Relaxed structures from a DFT study of an adlayer of SiH on Si-terminated Mo5Si3(110)

They can include metastable forms and reference structures, such as a clean host or a free molecule. Learned potentials proposed many of the starting structures, and made any amorphous part.

A slab (H8Mo30Si32), relaxed in rev-vdW-DF2 with the first 21 atoms held:
70
Lattice="10.0396 0 0 -0.743 10.012 0 0 0 25" pbc="T T F"
Si 9.141 0.834 6
Si 7.344 2.503 6
Si 5.547 4.172 6
Si 3.75 5.84 6
Si 1.953 7.509 6
Si 0.156 9.178 6
Mo 6.842 0.161 7.01
Mo 1.4 1.508 7.01
Mo 3.248 3.498 7.01
Mo 7.846 4.845 7.01
Mo -0.346 6.835 7.01
Mo 4.251 8.183 7.01
Si 4.121 0.834 7.129
Si 0.527 4.172 7.129
Si 6.973 7.509 7.129
Mo 8.93 2.409 8.058
Mo 5.758 2.597 8.058
Mo 5.335 5.746 8.058
Mo 2.164 5.935 8.058
Mo 1.741 9.083 8.058
Mo 8.61 9.272 8.058
Si 0.79 0.837 9.38
Si 7.461 0.823 9.387
Mo 1.426 3.356 9.43
Si 3.859 4.199 9.41
Si 7.214 4.189 9.416
Mo -0.372 4.995 9.434
Mo 7.87 6.684 9.414
Si 0.287 7.508 9.37
Si 3.622 7.48 9.37
Mo 6.092 8.332 9.417
Mo 4.277 10.004 9.428
Mo 3.243 1.658 9.471
Mo 8.916 2.378 10.739
Mo 1.734 9.105 10.73
Mo 8.621 9.264 10.746
Mo 5.749 2.589 10.753
Mo 5.35 5.779 10.774
Mo 2.159 5.941 10.797
Si 6.996 7.499 11.74
Mo 4.28 8.184 11.733
Si 4.185 0.753 11.786
Mo 1.304 1.607 11.822
Mo 3.285 3.472 11.831
Si 0.539 4.18 11.755
Mo -0.338 6.848 11.778
Mo 6.827 0.124 11.865
Mo 7.89 4.838 11.897
Si 7.379 2.508 12.758
Si 5.607 4.261 12.79
Si 3.713 5.807 12.819
Si 1.86 7.571 12.822
Si 0.139 9.197 12.805
Si 9.074 0.663 12.902
Si 2.898 1.466 13.661
Si 8.906 6.179 13.98
Si 5.341 9.006 14.032
Si 0.252 2.231 14.107
Si 4.524 3.031 14.427
Si 8.717 3.949 14.385
Si 3.506 7.506 14.403
Si 6.177 1.297 14.496
H 2.953 0.512 14.825
H 6.388 8.307 14.854
H 8.036 6.933 14.956
H 0.742 1.727 15.445
H 7.813 3.733 15.572
H 7.141 1.364 15.65
H 4.176 3.716 15.716
H 3.395 7.233 15.875

A slab (H10Mo30Si34), relaxed in rev-vdW-DF2 with the first 21 atoms held:
74
Lattice="10.0396 0 0 -0.743 10.012 0 0 0 25" pbc="T T F"
Si 9.141 0.834 6
Si 7.344 2.503 6
Si 5.547 4.172 6
Si 3.75 5.84 6
Si 1.953 7.509 6
Si 0.156 9.178 6
Mo 6.842 0.161 7.01
Mo 1.4 1.508 7.01
Mo 3.248 3.498 7.01
Mo 7.846 4.845 7.01
Mo -0.346 6.835 7.01
Mo 4.251 8.183 7.01
Si 4.121 0.834 7.129
Si 0.527 4.172 7.129
Si 6.973 7.509 7.129
Mo 8.93 2.409 8.058
Mo 5.758 2.597 8.058
Mo 5.335 5.746 8.058
Mo 2.164 5.935 8.058
Mo 1.741 9.083 8.058
Mo 8.61 9.272 8.058
Mo 5.024 -0.001 9.427
Si 0.771 0.841 9.386
Si 7.479 0.83 9.351
Mo 1.415 3.346 9.417
Si 3.883 4.159 9.389
Si 7.225 4.178 9.391
Mo -0.363 5.004 9.434
Mo 7.863 6.683 9.413
Si 0.272 7.515 9.39
Si 3.64 7.518 9.389
Mo 6.101 8.343 9.411
Mo 3.227 1.645 9.508
Mo 8.885 2.379 10.745
Mo 5.745 2.588 10.748
Mo 5.336 5.787 10.739
Mo 2.195 5.909 10.736
Mo 1.762 9.114 10.746
Mo 8.647 9.26 10.765
Mo 6.843 0.078 11.738
Si 0.516 4.195 11.746
Si 7.004 7.499 11.72
Si 4.204 0.771 11.823
Mo 1.22 1.644 11.831
Mo 3.265 3.522 11.815
Mo -0.338 6.824 11.84
Mo 7.889 4.802 11.875
Mo 4.318 8.193 11.866
Si 5.605 4.305 12.738
Si 1.975 7.465 12.667
Si 7.244 2.43 12.821
Si 3.753 5.822 12.765
Si 9.009 0.683 12.902
Si 0.225 9.276 12.854
Si 2.896 1.655 13.605
Si 8.315 6.239 13.902
Si 0.193 2.291 14.098
Si 5.261 9.386 14.092
Si 8.538 3.903 14.284
Si 4.368 3.372 14.418
Si 0.488 6.566 14.451
Si 3.231 8.233 14.574
Si 6.009 1.656 14.716
H 7.338 6.962 14.773
H 2.871 0.963 14.94
H 1.298 5.383 14.912
H 6.179 8.668 15.045
Si 0.98 8.766 15.078
H 3.62 7.062 15.434
H 0.666 1.839 15.457
H 7.707 3.816 15.539
H 3.864 4.141 15.602
H 6.721 1.756 16.042
H 0.55 9.47 16.336

A slab (H10Mo30Si34), relaxed in rev-vdW-DF2 with the first 21 atoms held:
74
Lattice="10.0396 0 0 -0.743 10.012 0 0 0 25" pbc="T T F"
Si 9.141 0.834 6
Si 7.344 2.503 6
Si 5.547 4.172 6
Si 3.75 5.84 6
Si 1.953 7.509 6
Si 0.156 9.178 6
Mo 6.842 0.161 7.01
Mo 1.4 1.508 7.01
Mo 3.248 3.498 7.01
Mo 7.846 4.845 7.01
Mo -0.346 6.835 7.01
Mo 4.251 8.183 7.01
Si 4.121 0.834 7.129
Si 0.527 4.172 7.129
Si 6.973 7.509 7.129
Mo 8.93 2.409 8.058
Mo 5.758 2.597 8.058
Mo 5.335 5.746 8.058
Mo 2.164 5.935 8.058
Mo 1.741 9.083 8.058
Mo 8.61 9.272 8.058
Si 3.849 4.159 9.308
Si 0.774 0.823 9.448
Si 7.482 0.796 9.427
Mo 3.222 1.656 9.389
Mo 1.385 3.319 9.405
Si 7.26 4.181 9.412
Mo 7.864 6.67 9.432
Si 0.249 7.548 9.402
Si 3.634 7.543 9.434
Mo 4.268 10.007 9.441
Mo -0.358 5.005 9.451
Mo 6.081 8.326 9.462
Mo 5.769 2.629 10.684
Mo 5.299 5.668 10.677
Mo 2.177 5.926 10.684
Mo 8.898 2.378 10.776
Mo 1.744 9.071 10.8
Mo 8.626 9.277 10.836
Mo 3.212 3.456 11.633
Si 4.088 0.8 11.697
Si 0.508 4.141 11.749
Si 7.041 7.545 11.715
Mo -0.276 6.753 11.847
Mo 6.652 0.338 11.98
Mo 1.45 1.57 12
Mo 7.75 4.962 11.999
Mo 4.455 7.937 12.054
Si 2.057 7.431 12.717
Si 7.319 2.572 12.812
Si 3.607 5.576 12.796
Si 8.985 0.7 12.893
Si 5.298 3.855 12.932
Si 0.192 9.186 12.897
Si 5.848 6.155 13.418
Si 3.147 2.211 13.837
Si 5.462 1.506 14.123
Si 8.704 6.053 14.084
Si 5.453 9.129 14.061
Si 0.258 2.108 14.219
Si 8.598 3.739 14.475
Si 0.887 6.478 14.542
Si 3.326 8.461 14.648
H 5.906 6.27 14.911
H 7.971 6.961 15.021
H 2.866 2.922 15.148
H 1.659 5.325 15.124
H 6.412 8.677 15.121
Si 1.025 8.758 15.092
H 6.033 1.6 15.522
H 3.614 7.241 15.493
H 0.548 1.55 15.584
H 7.751 3.588 15.711
H 0.558 9.435 16.349

A slab (H10Mo30Si34), relaxed in rev-vdW-DF2 with the first 21 atoms held:
74
Lattice="10.0396 0 0 -0.743 10.012 0 0 0 25" pbc="T T F"
Si 9.141 0.834 6
Si 7.344 2.503 6
Si 5.547 4.172 6
Si 3.75 5.84 6
Si 1.953 7.509 6
Si 0.156 9.178 6
Mo 6.842 0.161 7.01
Mo 1.4 1.508 7.01
Mo 3.248 3.498 7.01
Mo 7.846 4.845 7.01
Mo -0.346 6.835 7.01
Mo 4.251 8.183 7.01
Si 4.121 0.834 7.129
Si 0.527 4.172 7.129
Si 6.973 7.509 7.129
Mo 8.93 2.409 8.058
Mo 5.758 2.597 8.058
Mo 5.335 5.746 8.058
Mo 2.164 5.935 8.058
Mo 1.741 9.083 8.058
Mo 8.61 9.272 8.058
Mo 5.011 0.013 9.432
Si 0.787 0.825 9.408
Si 7.45 0.836 9.406
Mo 3.225 1.664 9.409
Mo 1.419 3.353 9.416
Si 3.875 4.165 9.396
Si 7.247 4.169 9.392
Mo -0.352 5.007 9.433
Mo 7.865 6.684 9.427
Si 0.268 7.51 9.41
Si 3.623 7.502 9.354
Mo 6.079 8.335 9.412
Mo 8.951 2.391 10.75
Mo 5.759 2.624 10.739
Mo 5.345 5.774 10.744
Mo 1.76 9.076 10.746
Mo 2.198 5.921 10.753
Mo 8.575 9.261 10.77
Si 4.051 0.88 11.73
Si 6.987 7.523 11.737
Mo 4.325 8.186 11.725
Mo 3.297 3.481 11.833
Si 0.554 4.191 11.76
Mo 7.911 4.849 11.847
Mo 6.734 0.159 11.886
Mo 1.355 1.593 11.866
Mo -0.311 6.867 11.923
Si 0.191 9.25 12.71
Si 7.399 2.504 12.802
Si 5.658 4.339 12.837
Si 3.788 5.848 12.804
Si 2.024 7.539 12.798
Si 9.071 0.69 12.867
Si 8.28 6.077 13.995
Si 4.945 9.072 14.062
Si 0.8 2.532 14.228
Si 4.243 3.03 14.152
Si 5.924 1.39 14.364
Si 8.751 3.754 14.354
Si 0.365 6.808 14.532
H 7.203 6.772 14.771
Si 2.754 8.497 14.839
Si 9.848 0.556 15.128
H 1.206 5.683 15.076
H 5.861 8.419 15.059
H 1.69 3.238 15.219
H 3.98 3.651 15.495
H 6.705 1.428 15.647
H 7.941 3.603 15.622
H 3.183 7.333 15.706
Si 0.594 8.863 15.745
H 8.797 0.545 16.215
H 0.533 8.676 17.242

A slab (H10Mo30Si34), relaxed in rev-vdW-DF2 with the first 21 atoms held:
74
Lattice="10.0396 0 0 -0.743 10.012 0 0 0 25" pbc="T T F"
Si 9.141 0.834 6
Si 7.344 2.503 6
Si 5.547 4.172 6
Si 3.75 5.84 6
Si 1.953 7.509 6
Si 0.156 9.178 6
Mo 6.842 0.161 7.01
Mo 1.4 1.508 7.01
Mo 3.248 3.498 7.01
Mo 7.846 4.845 7.01
Mo -0.346 6.835 7.01
Mo 4.251 8.183 7.01
Si 4.121 0.834 7.129
Si 0.527 4.172 7.129
Si 6.973 7.509 7.129
Mo 8.93 2.409 8.058
Mo 5.758 2.597 8.058
Mo 5.335 5.746 8.058
Mo 2.164 5.935 8.058
Mo 1.741 9.083 8.058
Mo 8.61 9.272 8.058
Si 0.733 0.809 9.329
Mo 5.041 0.017 9.423
Si 7.519 0.835 9.392
Mo 3.2 1.632 9.398
Mo 1.401 3.329 9.428
Si 3.851 4.105 9.392
Si 7.244 4.191 9.427
Mo 7.861 6.681 9.443
Si 0.249 7.524 9.404
Si 3.655 7.542 9.436
Mo 6.096 8.346 9.43
Mo -0.368 4.999 9.464
Mo 5.758 2.639 10.711
Mo 5.235 5.72 10.684
Mo 2.19 5.869 10.69
Mo 8.921 2.446 10.811
Mo 1.78 9.031 10.76
Mo 8.639 9.294 10.825
Mo 1.358 1.402 11.647
Si 4.108 0.836 11.686
Si 7.037 7.603 11.716
Mo 6.829 0.223 11.813
Si 0.504 4.163 11.785
Mo -0.248 6.815 11.87
Mo 3.157 3.285 11.963
Mo 7.702 5.026 12.018
Mo 4.423 8.299 12.044
Si 2.095 7.43 12.719
Si 7.274 2.519 12.797
Si 5.449 4.083 12.785
Si 3.553 5.592 12.836
Si 0.223 9.216 12.892
Si 9.119 0.87 12.951
Si 5.709 6.44 13.39
Si 1.928 2.181 13.939
Si 5.631 0.437 14.06
Si 8.623 6.184 14.066
Si 4.451 2.539 14.229
Si 8.188 3.885 14.533
Si 0.815 6.498 14.538
Si 3.377 8.646 14.505
Si 9.794 2.209 14.849
H 2.607 1.172 14.872
H 5.837 6.538 14.879
H 7.901 7.198 14.907
H 1.553 5.307 15.08
Si 1.081 8.768 15.066
H 6.494 0.276 15.297
H 3.909 7.646 15.502
H 4.246 3.14 15.599
H 7.139 3.935 15.612
H 9.628 1.642 16.235
H 0.651 9.434 16.344

A slab (H11Mo30Si35), relaxed in rev-vdW-DF2 with the first 21 atoms held:
76
Lattice="10.0396 0 0 -0.743 10.012 0 0 0 25" pbc="T T F"
Si 9.141 0.834 6
Si 7.344 2.503 6
Si 5.547 4.172 6
Si 3.75 5.84 6
Si 1.953 7.509 6
Si 0.156 9.178 6
Mo 6.842 0.161 7.01
Mo 1.4 1.508 7.01
Mo 3.248 3.498 7.01
Mo 7.846 4.845 7.01
Mo -0.346 6.835 7.01
Mo 4.251 8.183 7.01
Si 4.121 0.834 7.129
Si 0.527 4.172 7.129
Si 6.973 7.509 7.129
Mo 8.93 2.409 8.058
Mo 5.758 2.597 8.058
Mo 5.335 5.746 8.058
Mo 2.164 5.935 8.058
Mo 1.741 9.083 8.058
Mo 8.61 9.272 8.058
Mo 5.028 0.003 9.418
Si 0.783 0.834 9.403
Si 7.462 0.829 9.383
Mo 1.425 3.35 9.442
Si 3.869 4.176 9.396
Si 7.237 4.178 9.389
Mo -0.353 5.005 9.444
Mo 7.87 6.683 9.424
Si 0.265 7.511 9.407
Si 3.628 7.494 9.351
Mo 6.093 8.338 9.403
Mo 3.229 1.651 9.494
Mo 8.896 2.387 10.739
Mo 5.745 2.6 10.74
Mo 5.339 5.792 10.731
Mo 1.758 9.091 10.725
Mo 2.192 5.934 10.769
Mo 8.606 9.271 10.769
Si 7.005 7.516 11.731
Mo 4.344 8.17 11.722
Mo 6.801 0.1 11.829
Si 4.178 0.749 11.788
Mo 3.3 3.55 11.842
Si 0.527 4.207 11.778
Mo 7.906 4.839 11.85
Mo 1.212 1.654 11.912
Mo -0.32 6.874 11.928
Si 5.641 4.332 12.739
Si 0.205 9.26 12.712
Si 7.362 2.466 12.774
Si 3.781 5.881 12.816
Si 2.012 7.575 12.799
Si 9.059 0.661 12.91
Si 2.963 1.627 13.616
Si 8.22 6.157 13.958
Si 4.924 9.113 14.087
Si 0.533 2.518 14.297
Si 8.569 3.826 14.338
Si 4.536 3.24 14.386
Si 6.06 1.395 14.469
Si 0.333 6.749 14.515
H 7.14 6.854 14.727
Si 2.758 8.399 14.879
H 2.912 1.026 14.992
H 1.14 5.592 15.037
H 5.875 8.449 15.048
Si 9.827 0.431 15.188
H 1.53 3.251 15.173
H 7.677 3.716 15.554
H 6.892 1.41 15.72
H 4.127 3.898 15.668
H 3.221 7.194 15.671
Si 0.594 8.742 15.806
H 8.77 0.36 16.26
H 0.511 8.506 17.295

A slab (H11Mo30Si35), relaxed in rev-vdW-DF2 with the first 21 atoms held:
76
Lattice="10.0396 0 0 -0.743 10.012 0 0 0 25" pbc="T T F"
Si 9.141 0.834 6
Si 7.344 2.503 6
Si 5.547 4.172 6
Si 3.75 5.84 6
Si 1.953 7.509 6
Si 0.156 9.178 6
Mo 6.842 0.161 7.01
Mo 1.4 1.508 7.01
Mo 3.248 3.498 7.01
Mo 7.846 4.845 7.01
Mo -0.346 6.835 7.01
Mo 4.251 8.183 7.01
Si 4.121 0.834 7.129
Si 0.527 4.172 7.129
Si 6.973 7.509 7.129
Mo 8.93 2.409 8.058
Mo 5.758 2.597 8.058
Mo 5.335 5.746 8.058
Mo 2.164 5.935 8.058
Mo 1.741 9.083 8.058
Mo 8.61 9.272 8.058
Si 7.48 0.837 9.334
Mo 5.018 0.005 9.425
Si 0.771 0.843 9.415
Mo 1.412 3.342 9.438
Si 3.881 4.174 9.374
Si 7.218 4.192 9.396
Mo -0.365 4.998 9.443
Mo 7.869 6.687 9.403
Si 0.288 7.509 9.389
Si 3.648 7.512 9.401
Mo 6.103 8.342 9.398
Mo 3.227 1.64 9.503
Mo 5.75 2.61 10.749
Mo 2.176 5.925 10.745
Mo 8.861 2.384 10.759
Mo 5.348 5.77 10.767
Mo 1.757 9.127 10.756
Mo 8.639 9.244 10.777
Mo 6.816 0.078 11.673
Si 6.995 7.496 11.706
Si 4.204 0.807 11.823
Mo 3.277 3.484 11.772
Si 0.519 4.196 11.767
Mo -0.342 6.857 11.838
Mo 1.157 1.659 11.923
Mo 7.907 4.832 11.883
Mo 4.309 8.23 11.884
Si 1.975 7.486 12.68
Si 7.211 2.436 12.83
Si 5.648 4.261 12.786
Si 3.778 5.864 12.76
Si 8.999 0.633 12.869
Si 0.265 9.313 12.863
Si 2.955 1.778 13.592
Si 8.372 6.284 13.928
Si 5.416 9.361 14.069
Si 3.905 4.124 14.226
Si 0.395 2.515 14.307
Si 8.566 3.967 14.271
Si 0.541 6.655 14.507
Si 3.32 8.363 14.531
H 7.4 6.994 14.808
Si 6.698 1.479 14.947
H 6.257 8.42 14.884
H 3.257 1.393 15.008
H 1.333 5.486 15.02
Si 1.076 8.858 15.068
Si 8.957 0.887 15.23
H 1.371 3.104 15.311
H 3.654 7.185 15.408
H 7.681 3.856 15.498
H 3.786 4.146 15.712
H 5.852 2.143 16.002
H 8.475 9.668 16.057
H 0.801 9.6 16.344

A slab (H11Mo30Si35), relaxed in rev-vdW-DF2 with the first 21 atoms held:
76
Lattice="10.0396 0 0 -0.743 10.012 0 0 0 25" pbc="T T F"
Si 9.141 0.834 6
Si 7.344 2.503 6
Si 5.547 4.172 6
Si 3.75 5.84 6
Si 1.953 7.509 6
Si 0.156 9.178 6
Mo 6.842 0.161 7.01
Mo 1.4 1.508 7.01
Mo 3.248 3.498 7.01
Mo 7.846 4.845 7.01
Mo -0.346 6.835 7.01
Mo 4.251 8.183 7.01
Si 4.121 0.834 7.129
Si 0.527 4.172 7.129
Si 6.973 7.509 7.129
Mo 8.93 2.409 8.058
Mo 5.758 2.597 8.058
Mo 5.335 5.746 8.058
Mo 2.164 5.935 8.058
Mo 1.741 9.083 8.058
Mo 8.61 9.272 8.058
Si 0.755 0.807 9.329
Si 7.494 0.82 9.413
Mo 3.22 1.639 9.431
Mo 1.4 3.32 9.42
Si 3.832 4.131 9.388
Si 7.251 4.191 9.421
Mo -0.359 4.999 9.43
Mo 7.873 6.686 9.428
Si 0.279 7.535 9.357
Si 3.64 7.528 9.429
Mo 6.087 8.342 9.439
Mo 4.275 10.011 9.456
Mo 5.752 2.609 10.708
Mo 5.266 5.696 10.685
Mo 2.172 5.899 10.726
Mo 8.924 2.434 10.8
Mo 1.778 9.028 10.788
Mo 8.631 9.318 10.799
Mo 1.392 1.402 11.665
Si 0.509 4.178 11.745
Mo -0.338 6.881 11.738
Si 7.028 7.617 11.699
Si 4.127 0.788 11.77
Mo 6.826 0.267 11.931
Mo 3.148 3.332 11.937
Mo 7.837 5.062 12.038
Mo 4.388 8.109 12.052
Si 5.48 4.098 12.707
Si 7.374 2.625 12.76
Si 3.613 5.645 12.791
Si 1.982 7.348 12.808
Si 0.208 9.182 12.921
Si 9.167 0.876 12.95
Si 5.844 6.341 13.408
Si 1.922 2.175 13.948
Si 8.934 6.268 14.096
Si 5.528 9.135 14.076
Si 4.259 2.941 14.311
Si 6.035 1.427 14.359
Si 8.328 4.02 14.503
Si 3.356 8.519 14.588
H 2.648 1.197 14.878
Si 9.795 2.229 14.858
H 5.929 6.318 14.906
Si 1.054 6.586 14.886
H 8.061 7.129 14.961
H 6.5 8.582 15.069
Si 1.096 8.919 15.123
H 3.673 7.322 15.461
H 6.869 1.507 15.616
H 4.142 3.729 15.585
H 7.256 4.113 15.554
H 1.76 5.626 15.804
H 9.604 1.708 16.257
H 0.634 9.679 16.333

A slab (H11Mo30Si35), relaxed in rev-vdW-DF2 with the first 21 atoms held:
76
Lattice="10.0396 0 0 -0.743 10.012 0 0 0 25" pbc="T T F"
Si 9.141 0.834 6
Si 7.344 2.503 6
Si 5.547 4.172 6
Si 3.75 5.84 6
Si 1.953 7.509 6
Si 0.156 9.178 6
Mo 6.842 0.161 7.01
Mo 1.4 1.508 7.01
Mo 3.248 3.498 7.01
Mo 7.846 4.845 7.01
Mo -0.346 6.835 7.01
Mo 4.251 8.183 7.01
Si 4.121 0.834 7.129
Si 0.527 4.172 7.129
Si 6.973 7.509 7.129
Mo 8.93 2.409 8.058
Mo 5.758 2.597 8.058
Mo 5.335 5.746 8.058
Mo 2.164 5.935 8.058
Mo 1.741 9.083 8.058
Mo 8.61 9.272 8.058
Si 7.512 0.845 9.344
Mo 5.031 0.009 9.365
Si 0.762 0.836 9.413
Mo 3.212 1.645 9.428
Mo 1.409 3.328 9.436
Si 3.86 4.145 9.424
Si 7.234 4.171 9.419
Mo -0.36 4.993 9.431
Mo 7.854 6.663 9.43
Si 0.274 7.513 9.362
Si 3.638 7.543 9.443
Mo 6.083 8.333 9.408
Mo 2.176 5.925 10.723
Mo 8.9 2.415 10.819
Mo 5.777 2.593 10.758
Mo 5.266 5.785 10.751
Mo 1.763 9.027 10.758
Mo 8.611 9.243 10.751
Si 4.179 0.777 11.645
Mo 6.808 0.128 11.659
Si 6.977 7.505 11.731
Si 0.528 4.149 11.755
Mo -0.338 6.795 11.755
Mo 1.243 1.512 11.947
Mo 3.213 3.382 11.896
Mo 7.861 4.905 11.939
Mo 4.372 8.244 12.095
Si 5.527 4.212 12.697
Si 0.183 9.171 12.797
Si 8.926 0.649 12.866
Si 7.334 2.51 12.868
Si 3.514 5.66 12.861
Si 1.913 7.446 12.858
Si 2.95 1.315 13.728
Si 5.414 9.637 14.045
Si 9.053 6.106 14.098
Si 4.993 6.844 14.203
Si 2.973 9.143 14.255
Si 0.692 1.936 14.429
Si 4.256 3.148 14.4
Si 6.829 5.447 14.378
Si 6.172 1.863 14.827
H 0.418 3.324 14.926
Si -0.501 8.322 14.883
H -0.157 5.265 15.028
H 6.238 8.816 15.027
Si 9.238 0.336 15.231
H 2.076 1.699 15.259
H 3.772 3.971 15.555
H 6.773 4.543 15.58
H 4.385 7.055 15.56
H 2.989 8.77 15.713
H 0.616 8.046 15.854
H 6.592 2.163 16.24
H 8.301 0.704 16.337

A slab (H12Mo30Si36), relaxed in rev-vdW-DF2 with the first 21 atoms held:
78
Lattice="10.0396 0 0 -0.743 10.012 0 0 0 25" pbc="T T F"
Si 9.141 0.834 6
Si 7.344 2.503 6
Si 5.547 4.172 6
Si 3.75 5.84 6
Si 1.953 7.509 6
Si 0.156 9.178 6
Mo 6.842 0.161 7.01
Mo 1.4 1.508 7.01
Mo 3.248 3.498 7.01
Mo 7.846 4.845 7.01
Mo -0.346 6.835 7.01
Mo 4.251 8.183 7.01
Si 4.121 0.834 7.129
Si 0.527 4.172 7.129
Si 6.973 7.509 7.129
Mo 8.93 2.409 8.058
Mo 5.758 2.597 8.058
Mo 5.335 5.746 8.058
Mo 2.164 5.935 8.058
Mo 1.741 9.083 8.058
Mo 8.61 9.272 8.058
Si 3.87 4.145 9.319
Mo 5.027 0.001 9.434
Si 0.78 0.84 9.4
Si 7.488 0.801 9.392
Mo 1.417 3.356 9.423
Si 7.243 4.189 9.416
Mo 7.873 6.676 9.435
Si 0.265 7.535 9.413
Si 3.623 7.534 9.398
Mo 6.082 8.319 9.435
Mo 3.222 1.636 9.46
Mo -0.356 5.007 9.463
Mo 8.883 2.432 10.732
Mo 5.766 2.565 10.721
Mo 5.289 5.673 10.65
Mo 2.14 5.963 10.721
Mo 1.786 9.073 10.8
Mo 8.639 9.293 10.775
Mo 3.165 3.483 11.619
Si 7.106 7.556 11.709
Si 4.196 0.746 11.781
Si 0.484 4.194 11.797
Mo 6.821 0.137 11.871
Mo 1.305 1.635 11.882
Mo -0.261 6.824 11.934
Mo 4.477 8.066 11.88
Mo 7.765 4.969 12.028
Si 9.095 0.806 12.765
Si 7.372 2.513 12.758
Si 5.376 4.011 12.785
Si 3.577 5.657 12.768
Si 2.074 7.601 12.827
Si 0.112 9.211 12.861
Si 5.805 6.311 13.35
Si 3.025 1.549 13.705
Si 8.613 6.079 14.104
Si 5.208 9.05 14.131
Si 0.537 2.182 14.39
Si 8.659 3.726 14.422
Si 0.792 6.453 14.548
H 3.078 0.318 14.595
Si 6.406 1.292 14.553
Si 4.672 2.879 14.696
H 1.622 5.234 14.823
H 5.805 6.231 14.845
Si 3.13 8.207 14.925
H 7.871 6.976 15.043
H 6.266 8.441 15.008
Si -0.38 9.879 15.13
H 1.455 2.936 15.351
H 3.67 6.864 15.378
H 7.434 1.193 15.643
H 7.75 3.66 15.633
H 8.329 9.428 15.673
H 4.434 3.609 15.986
Si 1.09 8.281 16.091
H 1.022 7.887 17.543

A slab (H12Mo30Si36), relaxed in rev-vdW-DF2 with the first 21 atoms held:
78
Lattice="10.0396 0 0 -0.743 10.012 0 0 0 25" pbc="T T F"
Si 9.141 0.834 6
Si 7.344 2.503 6
Si 5.547 4.172 6
Si 3.75 5.84 6
Si 1.953 7.509 6
Si 0.156 9.178 6
Mo 6.842 0.161 7.01
Mo 1.4 1.508 7.01
Mo 3.248 3.498 7.01
Mo 7.846 4.845 7.01
Mo -0.346 6.835 7.01
Mo 4.251 8.183 7.01
Si 4.121 0.834 7.129
Si 0.527 4.172 7.129
Si 6.973 7.509 7.129
Mo 8.93 2.409 8.058
Mo 5.758 2.597 8.058
Mo 5.335 5.746 8.058
Mo 2.164 5.935 8.058
Mo 1.741 9.083 8.058
Mo 8.61 9.272 8.058
Si 7.498 0.827 9.334
Si 3.868 4.14 9.343
Mo 5.024 0.002 9.417
Si 0.775 0.849 9.407
Mo 1.412 3.342 9.443
Si 7.235 4.195 9.425
Mo 7.879 6.678 9.41
Si 0.286 7.518 9.38
Si 3.663 7.527 9.432
Mo 6.104 8.341 9.409
Mo 3.222 1.629 9.52
Mo 9.667 4.991 9.452
Mo 5.774 2.574 10.719
Mo 5.288 5.689 10.694
Mo 2.147 5.933 10.712
Mo 8.831 2.414 10.78
Mo 1.802 9.11 10.767
Mo 8.691 9.278 10.774
Mo 6.861 0.116 11.688
Mo 3.204 3.43 11.722
Si 7.085 7.577 11.666
Si 4.264 0.753 11.835
Si 0.468 4.214 11.78
Mo -0.275 6.886 11.834
Mo 1.114 1.654 11.92
Mo 7.816 5.024 12.034
Mo 4.468 8.148 12.031
Si 5.527 4.029 12.742
Si 3.596 5.708 12.743
Si 2.066 7.518 12.702
Si 9.008 0.616 12.924
Si 7.282 2.481 12.858
Si 0.298 9.299 12.896
Si 5.858 6.367 13.356
Si 2.934 1.67 13.561
Si 8.659 6.367 14.033
Si 5.514 9.478 14.122
Si 3.809 3.956 14.226
Si 0.404 2.558 14.3
Si 8.601 4.039 14.334
Si 0.834 6.627 14.559
Si 3.451 8.451 14.571
H 5.858 6.335 14.856
H 7.902 7.291 14.928
H 6.411 8.581 14.933
H 3.182 1.33 15.003
Si 6.761 1.594 15.008
Si 1.191 8.868 15.085
H 1.426 3.166 15.249
H 1.595 5.487 15.164
Si 9.003 0.954 15.286
H 3.775 7.243 15.416
H 7.709 3.933 15.556
H 3.808 4.164 15.703
H 5.916 2.254 16.063
H 8.539 9.764 16.146
H 0.886 9.607 16.356

A slab (H12Mo30Si36), relaxed in rev-vdW-DF2 with the first 21 atoms held:
78
Lattice="10.0396 0 0 -0.743 10.012 0 0 0 25" pbc="T T F"
Si 9.141 0.834 6
Si 7.344 2.503 6
Si 5.547 4.172 6
Si 3.75 5.84 6
Si 1.953 7.509 6
Si 0.156 9.178 6
Mo 6.842 0.161 7.01
Mo 1.4 1.508 7.01
Mo 3.248 3.498 7.01
Mo 7.846 4.845 7.01
Mo -0.346 6.835 7.01
Mo 4.251 8.183 7.01
Si 4.121 0.834 7.129
Si 0.527 4.172 7.129
Si 6.973 7.509 7.129
Mo 8.93 2.409 8.058
Mo 5.758 2.597 8.058
Mo 5.335 5.746 8.058
Mo 2.164 5.935 8.058
Mo 1.741 9.083 8.058
Mo 8.61 9.272 8.058
Si 7.497 0.816 9.338
Mo 5.031 0.009 9.403
Si 0.778 0.833 9.387
Mo 1.407 3.341 9.445
Si 3.847 4.137 9.371
Si 7.245 4.191 9.411
Mo 7.876 6.673 9.433
Si 0.277 7.518 9.406
Si 3.63 7.538 9.402
Mo 6.087 8.327 9.426
Mo 3.219 1.639 9.489
Mo -0.358 5.001 9.47
Mo 8.846 2.419 10.734
Mo 5.781 2.575 10.723
Mo 5.298 5.7 10.656
Mo 2.161 5.944 10.73
Mo 1.794 9.075 10.774
Mo 8.648 9.275 10.758
Mo 6.841 0.099 11.704
Si 7.118 7.533 11.707
Si 4.235 0.742 11.765
Mo 1.164 1.621 11.842
Mo 3.259 3.434 11.792
Si 0.507 4.18 11.804
Mo -0.257 6.833 11.918
Mo 4.474 8.143 11.904
Mo 7.825 4.94 12.045
Si 5.502 4.116 12.713
Si 9.011 0.758 12.79
Si 3.608 5.705 12.764
Si 2.064 7.593 12.806
Si 7.285 2.432 12.875
Si 0.097 9.216 12.853
Si 5.793 6.416 13.376
Si 2.902 1.507 13.567
Si 8.666 6.109 14.1
Si 5.188 9.362 14.144
Si 0.486 2.188 14.35
Si 8.664 3.74 14.393
Si 4.291 3.212 14.45
Si 0.833 6.469 14.576
H 3.005 0.549 14.72
Si 6.029 1.628 14.736
Si 3.19 8.267 14.842
H 1.666 5.257 14.868
H 5.869 6.395 14.869
H 7.91 7.008 15.027
H 6.23 8.723 15.027
Si -0.413 9.897 15.118
H 1.485 2.898 15.265
H 3.743 6.963 15.37
H 7.798 3.733 15.633
H 3.854 4.096 15.579
H 8.324 9.436 15.718
Si 1.151 8.357 16.039
H 6.695 1.718 16.084
H 1.167 8.005 17.505
